Relaxed structures: In0.5625Ga0.4375As/In0.25Al0.75As on InP(001)

Each layer is strained to the substrate's lattice, and an alloy is one quasirandom cell.

A superlattice of the two layers (Al17As48Ga11In20), relaxed in r2SCAN:
96
Lattice="8.3226 0 0 0 8.3226 0 0 0 34.642" pbc="T T T"
Ga 4.222 4.178 0.846
In 8.278 4.171 0.794
In 8.265 8.308 0.845
In 4.214 8.312 0.857
As 2.169 4.239 2.203
As 6.168 4.158 2.351
As 2.075 8.234 2.358
As 6.243 0.011 2.507
Ga 2.095 6.181 3.71
In 2.093 2.13 3.767
Ga 6.227 2.139 3.79
Ga 6.23 6.192 3.761
As 0.009 6.138 5.089
As 4.153 6.15 5.109
As 4.263 2.178 5.241
As 8.219 2.185 5.217
Ga 4.192 4.206 6.617
Ga 8.291 4.204 6.611
In 4.193 8.285 6.632
In 8.285 8.284 6.631
As 2.081 4.171 7.926
As 6.242 4.271 8.038
As 2.087 0.009 8.135
As 6.229 8.219 8.246
In 6.227 2.142 9.609
In 2.104 2.154 9.604
In 2.102 6.186 9.599
Ga 6.231 6.184 9.6
As 8.221 6.214 11.02
As 0.007 2.092 11.144
As 4.272 6.134 11.094
As 4.162 2.194 11.22
Ga 4.202 4.205 12.624
In 4.195 8.285 12.619
In 8.286 8.273 12.634
In 8.295 4.197 12.661
As 6.131 4.168 14.149
As 2.201 4.278 14.055
As 2.086 8.201 14.16
As 6.234 8.322 14.254
In 2.124 2.111 15.543
Ga 6.196 2.117 15.552
Ga 2.129 6.203 15.579
Ga 6.203 6.21 15.557
As 8.216 2.196 16.933
As 8.307 6.119 16.872
As 4.187 6.24 17.012
As 4.269 2.079 17.073
In 8.263 8.304 18.333
Al 4.211 4.17 18.392
Al 8.267 4.172 18.373
Al 4.219 8.311 18.396
As 2.073 4.158 19.633
As 2.165 0.003 19.706
As 6.243 4.17 19.845
As 6.157 8.317 19.917
In 2.089 2.099 21.245
In 2.091 6.223 21.239
Al 6.23 6.229 21.244
Al 6.229 2.095 21.258
As 4.255 2.088 22.739
As 8.226 2.08 22.72
As 4.269 6.233 22.712
As 8.215 6.243 22.692
Al 4.201 4.175 24.06
Al 8.274 4.176 24.056
Al 4.203 8.307 24.066
Al 8.277 8.307 24.061
As 2.085 4.258 25.334
As 2.078 8.226 25.356
As 6.229 4.161 25.465
As 6.242 8.321 25.486
In 2.097 2.091 26.824
Al 6.228 2.093 26.828
Al 2.093 6.229 26.815
Al 6.23 6.229 26.827
As 8.213 2.168 28.241
As 4.173 6.243 28.221
As 8.312 6.152 28.154
As 4.273 2.077 28.307
Al 4.204 4.176 29.619
Al 8.273 4.179 29.63
Al 4.207 8.305 29.63
In 8.263 8.3 29.674
As 2.082 4.16 30.876
As 2.197 0.001 31
As 6.232 4.175 31.075
As 6.105 8.314 31.2
In 2.122 2.119 32.51
Al 6.198 2.115 32.509
In 2.125 6.204 32.505
Al 6.202 6.21 32.503
As 8.221 2.066 33.894
As 8.216 6.253 33.874
As 4.263 2.189 34.036
As 4.276 6.135 34.015
